Relaxed structures from a DFT study of an O vacancy near the interface of amorphous HfO2 on amorphous InGa3Zn2O8

They can include metastable forms and reference structures, such as a clean host or a free molecule. Learned potentials proposed many of the starting structures, and made any amorphous part.

A periodic cell (Ga30Hf40In10O159Zn20), relaxed in r2SCAN:
259
Lattice="11 0 0 0 11 0 0 0 25.96" pbc="T T T"
O 6.24 8.402 0.011
Ga 0.817 4.807 0.166
O 0.635 1.338 0.397
Ga 1.78 9.338 0.557
O 4.476 5.737 0.729
O 4.217 10.966 0.684
O 10.251 5.802 0.918
O 0.44 8.083 0.858
O 3.411 8.431 0.902
Zn 4.725 1.832 1.097
In 9.767 2.404 1.093
O 7.699 9.947 1.297
O 7.187 5.765 1.572
Zn 7.295 0.824 1.737
O 1.794 5.492 1.654
Zn 7.055 7.906 1.74
In 9.781 9.759 1.814
Zn 5.683 4.556 2.028
O 1.05 10.353 1.952
Ga 4.482 9.734 2.096
Ga 1.392 1.27 2.15
O 3.133 2.002 2.246
O 6.209 2.597 2.154
Ga 0.486 6.748 2.259
O 8.966 7.73 2.318
O 0.581 3.025 2.393
In 3.442 6.738 2.449
O 9.348 0.819 2.463
O 8.891 3.691 2.537
Ga 8.862 5.579 2.49
Zn 2.601 3.834 2.701
O 5.226 8.035 2.839
O 5.753 0.023 2.98
O 1.694 7.819 3.151
O 4.228 4.881 3.364
O 10.546 5.788 3.547
O 3.343 10.106 3.508
Zn 7.536 2.861 3.619
Ga 1.489 9.623 3.736
Zn 4.027 0.949 3.76
Ga 0.14 4.064 3.891
O 10.291 9.588 3.964
O 1.158 0.725 4.078
O 8.098 6.014 4.23
In 10.069 0.76 4.498
In 9.028 7.901 4.473
Ga 6.731 10.616 4.468
O 1.875 4.293 4.562
Ga 5.424 7.843 4.705
O 7.077 8.851 4.697
O 8.009 0.938 4.93
O 3.473 6.891 4.871
O 10.225 2.948 5.031
O 6.594 3.518 5.112
Ga 3.461 5.037 5.16
O 3.653 1.955 5.291
Ga 7.194 5.16 5.543
O 1.599 9.29 5.597
O 5.88 6.409 5.729
O 5.849 0.227 5.967
In 1.877 1.205 6.035
Ga 2.754 8.01 6.132
Zn 5.042 2.877 6.184
O 4.568 8.671 6.348
O 9.715 7.87 6.436
O 10.794 0.297 6.548
Zn 10.992 9.288 6.686
Ga 7.441 1.092 6.759
Ga 10.432 3.384 6.802
O 4.061 4.514 6.842
Ga 4.735 10.359 7.116
O 1.033 2.622 7.323
O 10.532 5.131 7.296
O 7.937 5.172 7.257
Zn 5.656 7.223 7.419
O 3.022 10.985 7.398
O 6.302 2.303 7.576
O 9.074 2.297 7.56
Ga 9.112 6.598 7.621
O 2.034 7.42 7.717
O 8.303 10.739 7.778
Ga 9.916 0.616 8.204
O 7.4 7.632 8.245
Zn 0.924 5.87 8.282
O 5.773 10.39 8.615
In 7.688 3.593 8.668
O 0.387 9.812 8.657
Ga 4.207 4.659 8.781
O 4.546 6.645 8.892
Ga 7.442 9.411 8.865
Ga 2.193 10.321 8.911
Zn 1.769 2.655 9.02
Zn 5.466 1.512 9.181
O 3.769 2.861 9.15
O 10.201 6.899 9.203
Ga 2.85 7.381 9.457
O 6.017 4.617 9.588
O 2.366 5.46 9.602
O 3.463 9.167 9.591
O 1.952 0.772 9.969
O 9.908 1.004 10.033
Ga 10.718 8.692 10.02
O 7.179 2.038 10.082
O 8.947 9.326 10.135
In 6.331 6.641 10.195
O 8.869 4.164 10.434
O 6.43 8.838 10.5
O 1.335 7.842 10.605
Ga 9.56 5.876 10.677
Ga 4.862 9.882 10.695
O 4.84 0.705 10.791
O 1.134 3.142 10.76
Ga 8.312 0.931 11.02
Zn 0.489 0.462 11.14
In 3.314 2.003 11.209
O 8.154 6.86 11.196
Ga 1.844 4.804 11.416
Zn 7.204 3.476 11.527
O 3.547 4.037 11.687
O 10.987 5.34 11.683
Ga 7.963 8.805 11.703
O 5.079 6.712 11.868
O 0.095 9.624 11.862
In 10.261 3.165 12.015
O 7.721 10.681 12.229
O 4.521 9.386 12.416
O 8.335 2.119 12.5
Ga 4.722 5.093 12.527
Ga 1.145 8.065 12.502
O 10.963 1.312 12.808
O 2.122 6.351 12.831
O 2.802 0.945 12.926
O 6.236 4.154 12.953
Zn 5.7 8.072 13.211
O 1.29 3.739 13.325
O 10.595 7.428 13.403
O 7.604 8.245 13.399
Zn 10.378 10.43 13.472
Zn 3.46 10.242 13.659
O 9.711 4.232 13.797
Hf 0.266 5.545 13.869
Hf 7.425 0.833 14.094
Hf 1.543 1.945 14.093
O 2.104 8.65 14.08
O 4.315 5.281 14.378
Zn 8.924 7.451 14.554
O 5.728 2.053 14.698
Hf 3.188 6.964 14.726
O 8.944 10.707 14.751
Hf 5.77 4.054 15.021
O 4.931 7.986 14.995
O 0.576 10.869 15.037
O 8.458 2.166 15.335
O 6.139 10.65 15.285
O 1.679 5.692 15.374
O 3.015 2.436 15.491
O 7.353 5.113 15.556
O 10.088 5.984 15.61
O 3.321 10.593 15.56
O 0.359 2.269 15.732
Hf 9.151 4.111 15.798
Hf 9.953 0.887 16.116
Hf 4.614 1.022 16.117
O 7.964 7.929 16.183
Hf 1.557 9.513 16.18
Hf 6.183 8.906 16.445
O 2.694 7.71 16.615
O 0.001 8.14 16.704
O 5.421 3.986 17.002
Hf 1.835 3.025 17.127
O 10.975 4.165 17.056
Hf 0.699 6.242 17.082
O 10.241 10.432 17.489
O 5.966 1.257 17.618
O 5.483 7.235 17.558
O 8.431 4.304 17.687
Hf 6.87 5.679 17.776
Hf 9.169 8.552 17.75
O 3.523 1.929 17.897
O 9.492 1.871 17.895
O 7.556 9.79 17.922
O 2.195 10.1 17.927
O 2.195 4.843 18.037
O 4.985 9.76 17.951
Hf 3.688 8.134 18.443
O 1.077 1.776 18.491
O 8.259 6.892 18.673
Hf 5.288 2.903 18.779
Hf 10.066 3.657 18.877
O 10.775 5.804 18.911
O 1.661 7.545 19.009
Hf 6.434 0.003 19.227
Hf 2.68 0.548 19.326
Hf 10.091 0.485 19.267
O 6.059 4.838 19.385
O 10.136 8.474 19.558
O 3.836 6.501 19.676
O 6.923 2.167 19.801
Hf 1.765 5.632 19.925
O 4.64 0.97 20.012
O 3.276 9.46 20.113
O 8.85 4.544 20.218
O 0.782 10.835 20.206
O 8.399 10.955 20.199
O 4.215 3.467 20.436
O 0.66 3.898 20.353
Hf 9.46 6.52 20.432
Hf 0.971 8.805 20.523
O 6.165 9.778 20.909
Hf 4.747 5.362 21.15
O 2.353 1.65 21.156
Hf 7.626 3.304 21.287
O 0.409 6.806 21.275
O 8.066 7.715 21.325
Hf 0.459 2.261 21.505
O 2.669 5.595 21.739
Hf 8.112 9.662 21.812
O 6.642 4.951 21.947
Hf 4.393 9.066 21.859
O 10.278 9.477 21.947
Hf 4.202 2.017 21.98
O 5.294 7.203 22.014
O 2.288 8.455 22.149
O 9.266 2.82 22.371
O 9.153 5.756 22.483
O 4.274 10.978 22.543
O 6.344 2.17 22.582
O 4.264 3.943 22.916
Hf 7.238 6.695 22.945
O 0.696 3.478 23.13
Hf 1.631 6.776 23.059
O 0.414 0.927 23.237
O 7.122 8.749 23.451
O 8.666 10.753 23.514
Hf 9.824 4.275 23.655
Hf 10.666 10.143 23.76
O 3.202 1.695 24.044
O 0.341 8.196 23.983
O 4.235 8.901 24.013
O 3.082 6.336 24.404
O 0.297 5.771 24.477
O 5.778 5.942 24.465
Hf 6.881 2.18 24.552
O 8.005 3.899 24.59
Hf 3.895 10.824 24.575
Hf 1.305 2.14 24.65
O 6.028 0.268 24.758
Hf 4.078 4.499 24.78
O 8.384 6.747 24.762
O 1.879 10.293 24.957
Hf 7.494 9.911 25.138
Hf 10.171 7.324 25.373
Hf 4.626 7.434 25.354
O 5.342 3.02 25.524
O 10.617 3.463 25.46
O 2.308 3.799 25.506
O 9.594 9.408 25.5
Zn 7.295 5.373 25.674
O 8.162 1.379 25.928

A periodic cell (Ga30Hf40In10O159Zn20, charge +1, net moment 1 μB), relaxed in r2SCAN:
259
Lattice="11 0 0 0 11 0 0 0 25.96" pbc="T T T"
O 6.272 8.393 0.002
Ga 0.835 4.778 0.176
O 0.652 1.317 0.413
Ga 1.798 9.324 0.569
O 4.49 5.729 0.729
O 4.245 10.956 0.688
O 10.283 5.777 0.898
O 0.463 8.062 0.865
O 3.432 8.427 0.898
Zn 4.751 1.818 1.128
In 9.787 2.397 1.101
O 7.728 9.934 1.299
O 7.213 5.742 1.547
O 1.817 5.482 1.653
Zn 7.074 7.89 1.737
Zn 7.323 0.812 1.76
In 9.802 9.742 1.827
Zn 5.709 4.546 2.038
O 1.064 10.339 1.957
Ga 4.505 9.731 2.106
Ga 1.406 1.264 2.168
O 6.236 2.59 2.167
O 3.148 1.993 2.254
Ga 0.509 6.734 2.265
O 8.98 7.705 2.317
O 0.594 3.025 2.384
O 9.362 0.81 2.466
O 8.904 3.684 2.537
Ga 8.87 5.571 2.502
In 3.46 6.733 2.455
Zn 2.623 3.827 2.704
O 5.246 8.029 2.832
O 5.771 0.019 2.983
O 1.712 7.814 3.152
O 4.248 4.879 3.363
O 10.555 5.779 3.539
O 3.36 10.102 3.511
Zn 7.559 2.857 3.64
Ga 1.504 9.62 3.736
Zn 4.037 0.942 3.78
Ga 0.15 4.056 3.89
O 10.291 9.581 3.966
O 1.165 0.73 4.076
O 8.102 6.005 4.237
In 10.075 0.756 4.502
In 9.026 7.897 4.476
Ga 6.74 10.626 4.484
O 1.886 4.291 4.553
Ga 5.432 7.853 4.703
O 7.083 8.86 4.698
O 8.016 0.952 4.933
O 3.482 6.893 4.865
O 10.225 2.949 5.03
O 6.602 3.518 5.125
Ga 3.469 5.039 5.155
O 3.654 1.968 5.292
Ga 7.19 5.163 5.559
O 1.596 9.301 5.589
O 5.888 6.425 5.732
O 5.85 0.253 5.967
In 1.869 1.242 6.035
Ga 2.751 8.019 6.113
Zn 5.046 2.881 6.195
O 4.559 8.692 6.331
O 9.703 7.887 6.44
O 10.793 0.317 6.541
Zn 10.988 9.302 6.674
Ga 7.458 1.121 6.766
Ga 10.405 3.396 6.803
O 4.069 4.529 6.833
Ga 4.715 10.383 7.099
O 1.014 2.648 7.322
O 10.5 5.148 7.283
O 7.912 5.182 7.282
O 3.004 0.012 7.395
Zn 5.631 7.244 7.414
O 6.303 2.313 7.593
O 9.066 2.307 7.583
Ga 9.084 6.617 7.62
O 1.997 7.454 7.691
O 8.305 10.761 7.791
Ga 9.934 0.614 8.223
O 7.378 7.652 8.242
Zn 0.887 5.905 8.254
O 5.762 10.4 8.592
In 7.667 3.606 8.71
O 0.345 9.874 8.654
Ga 4.193 4.686 8.765
O 4.514 6.675 8.884
Ga 7.417 9.432 8.854
Ga 2.166 10.37 8.913
Zn 1.727 2.695 9.026
O 3.737 2.893 9.125
Zn 5.495 1.482 9.172
O 10.161 6.929 9.2
Ga 2.81 7.418 9.424
O 5.981 4.639 9.58
O 2.323 5.505 9.57
O 3.431 9.197 9.569
O 1.938 0.814 9.986
Ga 10.675 8.737 10.01
O 9.918 1.035 10.063
O 7.161 2.059 10.127
O 8.902 9.377 10.142
In 6.321 6.656 10.166
O 8.808 4.187 10.492
O 6.384 8.846 10.493
O 1.298 7.901 10.577
Ga 9.52 5.899 10.675
Ga 4.821 9.882 10.693
O 4.821 0.7 10.765
O 1.091 3.2 10.759
Ga 8.304 0.923 11.005
In 3.354 2.073 11.145
Zn 0.506 0.525 11.2
O 8.13 6.902 11.199
Ga 1.812 4.892 11.373
Zn 7.219 3.465 11.644
O 3.49 4.101 11.66
O 10.963 5.401 11.661
Ga 7.906 8.832 11.698
O 0.06 9.676 11.845
O 5.156 6.656 11.892
In 10.294 3.151 12.025
O 7.632 10.71 12.214
O 4.436 9.363 12.404
O 8.405 2.083 12.515
Ga 4.763 5.037 12.521
Ga 1.118 8.128 12.476
O 2.061 6.418 12.784
O 2.921 1.108 12.924
O 0.09 1.341 12.937
O 6.035 3.84 13.053
Zn 5.658 8.067 13.189
O 1.217 3.821 13.343
O 10.566 7.506 13.404
O 7.557 8.293 13.404
Zn 10.337 10.462 13.462
Zn 3.403 10.321 13.603
O 9.574 4.318 13.68
Hf 0.173 5.593 13.825
Hf 7.407 0.869 14.067
Hf 1.74 2.118 14.126
O 2.091 8.703 14.055
O 4.2 5.3 14.301
Zn 8.96 7.626 14.529
Hf 3.119 6.968 14.649
O 8.852 10.738 14.741
O 5.72 1.886 14.908
O 4.893 7.93 14.972
O 0.291 10.562 15.139
Hf 5.273 3.831 15.159
O 6.161 10.498 15.238
O 8.542 2.192 15.318
O 1.6 5.748 15.294
O 3.061 10.854 15.449
O 3.163 2.904 15.484
O 6.983 4.984 15.549
Hf 8.818 4.229 15.596
O 9.999 5.958 15.584
O 0.68 1.946 15.843
Hf 9.958 0.876 16.094
O 7.993 7.87 16.182
Hf 1.544 9.464 16.162
Hf 4.75 0.611 16.291
Hf 6.173 8.767 16.365
O 2.652 7.67 16.59
O 10.95 8.104 16.775
O 0 4.065 16.936
Hf 0.633 6.192 17.008
Hf 1.912 2.976 17.185
O 5.297 3.989 17.163
O 4.755 9.801 17.476
O 10.021 10.411 17.534
O 8.417 4.347 17.591
O 5.459 7.229 17.61
O 6.079 1.202 17.73
Hf 6.764 5.612 17.802
Hf 9.089 8.494 17.806
O 3.541 1.786 17.889
O 9.555 1.859 17.947
O 2.125 10.071 17.946
O 2.154 4.827 18.017
O 7.402 9.656 18.04
Hf 3.644 8.111 18.407
O 1.088 1.711 18.637
Hf 10.048 3.72 18.716
O 8.19 6.834 18.708
Hf 5.304 2.826 18.852
O 10.745 5.797 18.852
O 1.673 7.547 19.061
Hf 10.273 0.442 19.213
Hf 6.648 0.08 19.367
Hf 2.748 0.467 19.369
O 6.089 4.771 19.46
O 3.817 6.427 19.636
O 10.097 8.44 19.599
O 7.02 2.184 19.87
Hf 1.759 5.622 19.901
O 4.734 0.959 20.041
O 3.51 9.452 20.031
O 8.848 4.5 20.145
O 8.572 10.98 20.236
O 0.61 3.869 20.296
O 0.87 10.751 20.27
Hf 9.428 6.464 20.425
O 4.211 3.429 20.462
Hf 0.902 8.735 20.569
O 6.284 9.82 20.964
O 2.408 1.613 21.185
Hf 4.73 5.343 21.152
Hf 7.654 3.367 21.343
O 0.386 6.741 21.289
O 8.111 7.694 21.364
Hf 0.546 2.288 21.531
O 2.66 5.548 21.72
Hf 4.464 9.06 21.847
Hf 8.206 9.643 21.857
Hf 4.249 2.002 22.027
O 6.616 4.958 21.983
O 5.316 7.197 21.989
O 10.341 9.42 22.006
O 2.344 8.411 22.073
O 9.393 2.812 22.258
O 9.113 5.653 22.444
O 6.385 2.167 22.603
O 4.31 10.96 22.554
O 4.277 3.931 22.937
Hf 7.249 6.683 22.96
O 0.797 3.459 23.124
Hf 1.677 6.754 23.055
O 0.449 0.924 23.248
O 7.168 8.746 23.463
O 8.735 10.745 23.54
Hf 9.885 4.241 23.634
Hf 10.742 10.13 23.81
O 0.432 8.178 24.013
O 4.251 8.873 24.007
O 3.253 1.67 24.069
O 0.313 5.735 24.438
O 3.114 6.317 24.396
O 8.053 3.857 24.528
O 5.81 5.932 24.477
Hf 6.89 2.16 24.583
Hf 3.933 10.79 24.587
Hf 1.354 2.099 24.681
O 8.434 6.715 24.738
O 6.057 0.246 24.756
Hf 4.1 4.488 24.806
O 1.889 10.296 24.967
Hf 7.537 9.906 25.151
O 10.648 3.428 25.442
Hf 10.215 7.296 25.37
Hf 4.654 7.422 25.369
O 2.33 3.778 25.52
O 9.638 9.379 25.507
O 5.37 3.019 25.551
Zn 7.349 5.336 25.654
O 8.182 1.367 25.94

A periodic cell (Ga30Hf40In10O159Zn20, charge +1, net moment 1 μB), relaxed in r2SCAN:
259
Lattice="11 0 0 0 11 0 0 0 25.96" pbc="T T T"
O 6.25 8.396 0.001
Ga 0.814 4.786 0.171
O 0.641 1.331 0.419
Ga 1.782 9.335 0.563
O 4.476 5.734 0.724
O 4.231 10.965 0.69
O 10.26 5.784 0.901
O 0.443 8.075 0.856
O 3.416 8.433 0.898
Zn 4.737 1.827 1.125
In 9.778 2.405 1.103
O 7.709 9.947 1.288
O 7.199 5.747 1.544
O 1.8 5.49 1.647
Zn 7.308 0.82 1.75
Zn 7.06 7.897 1.734
In 9.786 9.754 1.819
Zn 5.697 4.553 2.036
O 1.052 10.346 1.957
Ga 4.491 9.734 2.104
Ga 1.397 1.269 2.171
O 6.223 2.594 2.164
O 3.138 2.001 2.256
Ga 0.494 6.743 2.258
O 8.967 7.721 2.308
O 0.586 3.033 2.389
O 9.351 0.816 2.466
O 8.895 3.689 2.541
Ga 8.86 5.575 2.491
In 3.447 6.738 2.452
Zn 2.611 3.836 2.705
O 5.235 8.033 2.832
O 5.76 0.023 2.984
O 1.7 7.817 3.149
O 4.238 4.886 3.362
O 10.544 5.79 3.538
O 3.348 10.105 3.511
Zn 7.548 2.857 3.635
Ga 1.492 9.62 3.736
Zn 4.031 0.945 3.776
Ga 0.145 4.068 3.893
O 10.288 9.585 3.963
O 1.158 0.73 4.079
O 8.09 6.016 4.223
In 10.07 0.761 4.501
In 9.026 7.9 4.469
Ga 6.735 10.624 4.479
O 1.881 4.305 4.558
Ga 5.428 7.851 4.702
O 7.08 8.858 4.695
O 8.011 0.951 4.932
O 3.479 6.901 4.867
O 10.23 2.954 5.033
O 6.595 3.523 5.117
Ga 3.468 5.046 5.16
O 3.651 1.963 5.295
Ga 7.191 5.167 5.546
O 1.598 9.299 5.594
O 5.883 6.421 5.731
O 5.853 0.243 5.972
In 1.873 1.221 6.038
Ga 2.757 8.023 6.126
Zn 5.043 2.883 6.189
O 4.568 8.687 6.342
O 9.711 7.881 6.434
O 10.793 0.31 6.544
Zn 10.989 9.3 6.679
Ga 7.451 1.111 6.764
Ga 10.426 3.394 6.804
O 4.066 4.525 6.841
Ga 4.73 10.375 7.113
O 1.025 2.631 7.331
O 10.524 5.142 7.296
O 7.931 5.185 7.263
O 3.017 0 7.4
Zn 5.652 7.241 7.416
O 6.305 2.317 7.584
O 9.075 2.307 7.57
Ga 9.106 6.612 7.619
O 2.026 7.442 7.709
O 8.308 10.757 7.788
Ga 9.929 0.623 8.216
O 7.395 7.648 8.249
Zn 0.917 5.893 8.267
O 5.77 10.404 8.611
In 7.686 3.608 8.678
O 0.372 9.853 8.656
Ga 4.212 4.677 8.776
O 4.542 6.663 8.89
Ga 7.436 9.43 8.861
Ga 2.187 10.347 8.916
Zn 1.766 2.676 9.024
O 3.767 2.881 9.145
Zn 5.479 1.513 9.179
O 10.192 6.923 9.2
Ga 2.843 7.403 9.444
O 6.015 4.636 9.594
O 2.356 5.487 9.591
O 3.456 9.186 9.585
O 1.956 0.794 9.984
Ga 10.707 8.72 10.012
O 9.917 1.034 10.051
O 7.177 2.061 10.1
O 8.938 9.358 10.139
In 6.336 6.663 10.184
O 8.862 4.183 10.45
O 6.424 8.857 10.501
O 1.325 7.877 10.592
Ga 9.556 5.898 10.673
Ga 4.854 9.893 10.692
O 4.847 0.715 10.79
O 1.135 3.168 10.768
Ga 8.311 0.944 11.018
Zn 0.498 0.497 11.165
In 3.337 2.033 11.19
O 8.154 6.884 11.203
Ga 1.847 4.847 11.395
Zn 7.215 3.492 11.555
O 3.542 4.069 11.67
O 10.989 5.365 11.674
Ga 7.953 8.827 11.699
O 5.106 6.722 11.874
O 0.09 9.662 11.858
In 10.278 3.169 11.997
O 7.705 10.707 12.235
O 4.496 9.389 12.411
O 8.362 2.126 12.511
Ga 4.738 5.1 12.509
Ga 1.145 8.107 12.486
O 2.11 6.393 12.809
O 2.862 1.015 12.945
O 0.021 1.347 12.864
O 6.199 4.106 12.986
Zn 5.693 8.091 13.21
O 1.312 3.797 13.343
O 10.59 7.474 13.391
O 7.592 8.286 13.399
Zn 10.371 10.446 13.474
Zn 3.459 10.278 13.649
O 9.708 4.255 13.764
Hf 0.252 5.587 13.841
Hf 7.436 0.858 14.087
Hf 1.623 2.034 14.097
O 2.106 8.679 14.072
O 4.263 5.295 14.346
Zn 8.934 7.533 14.539
O 5.758 2.043 14.743
Hf 3.175 6.986 14.697
O 8.921 10.726 14.763
Hf 5.646 4.034 15.047
O 4.921 7.994 14.997
O 0.477 10.759 15.078
O 8.524 2.194 15.344
O 1.657 5.733 15.343
O 6.133 10.649 15.288
O 3.118 2.538 15.515
O 7.242 5.117 15.541
O 3.272 10.651 15.546
O 10.057 6.022 15.585
Hf 9.052 4.198 15.715
O 0.519 2.133 15.804
Hf 9.963 0.894 16.114
Hf 4.641 0.991 16.149
O 7.949 7.926 16.177
Hf 1.569 9.498 16.169
Hf 6.167 8.912 16.437
O 2.69 7.699 16.614
O 10.99 8.142 16.727
O 5.392 4.003 17.05
O 10.945 4.141 16.972
Hf 0.686 6.246 17.046
Hf 1.87 2.983 17.167
O 10.155 10.419 17.509
O 6 1.27 17.644
O 8.411 4.329 17.649
O 5.465 7.25 17.581
Hf 6.815 5.681 17.787
Hf 9.136 8.516 17.755
O 3.522 1.882 17.92
O 4.938 9.798 17.891
O 2.162 10.094 17.941
O 9.524 1.862 17.967
O 2.155 4.823 18.029
O 7.522 9.751 17.955
Hf 3.674 8.136 18.44
O 1.068 1.752 18.58
O 8.231 6.88 18.685
Hf 5.3 2.894 18.809
Hf 10.041 3.728 18.782
O 10.746 5.808 18.869
O 1.654 7.537 19.018
Hf 6.473 0.016 19.245
Hf 10.16 0.415 19.234
Hf 2.712 0.508 19.357
O 6.057 4.835 19.412
O 10.125 8.49 19.565
O 3.811 6.475 19.665
O 6.955 2.191 19.829
Hf 1.749 5.628 19.913
O 4.674 0.967 20.027
O 3.307 9.457 20.112
O 8.837 4.538 20.179
O 8.452 10.974 20.199
O 0.598 3.877 20.321
O 0.812 10.816 20.255
Hf 9.443 6.511 20.434
O 4.221 3.454 20.453
Hf 0.963 8.781 20.541
O 6.194 9.785 20.909
O 2.384 1.646 21.183
Hf 4.724 5.36 21.159
Hf 7.614 3.344 21.313
O 0.396 6.784 21.267
O 8.078 7.711 21.335
Hf 0.513 2.271 21.539
O 2.646 5.56 21.728
Hf 8.136 9.664 21.816
Hf 4.412 9.067 21.867
Hf 4.233 2.014 22.009
O 6.62 4.965 21.958
O 5.289 7.203 22.007
O 10.296 9.453 21.964
O 2.302 8.428 22.136
O 9.357 2.82 22.245
O 9.135 5.713 22.462
O 6.369 2.172 22.594
O 4.295 10.975 22.554
O 4.269 3.94 22.93
Hf 7.232 6.699 22.952
O 0.767 3.458 23.119
Hf 1.64 6.758 23.062
O 0.42 0.926 23.247
O 7.121 8.756 23.441
O 8.686 10.749 23.515
Hf 9.86 4.251 23.623
Hf 10.687 10.13 23.774
O 0.371 8.182 23.994
O 4.234 8.891 24.014
O 3.231 1.685 24.064
O 0.287 5.743 24.448
O 3.088 6.326 24.398
O 8.031 3.878 24.515
O 5.788 5.938 24.467
Hf 6.878 2.171 24.578
Hf 3.912 10.809 24.59
Hf 1.332 2.104 24.68
O 8.392 6.747 24.746
O 6.041 0.261 24.759
Hf 4.08 4.493 24.8
O 1.877 10.305 24.964
Hf 7.507 9.901 25.137
O 10.626 3.435 25.435
Hf 10.181 7.308 25.371
Hf 4.632 7.427 25.364
O 5.355 3.028 25.547
O 2.309 3.785 25.513
O 9.605 9.393 25.494
Zn 7.321 5.349 25.648
O 8.171 1.395 25.938
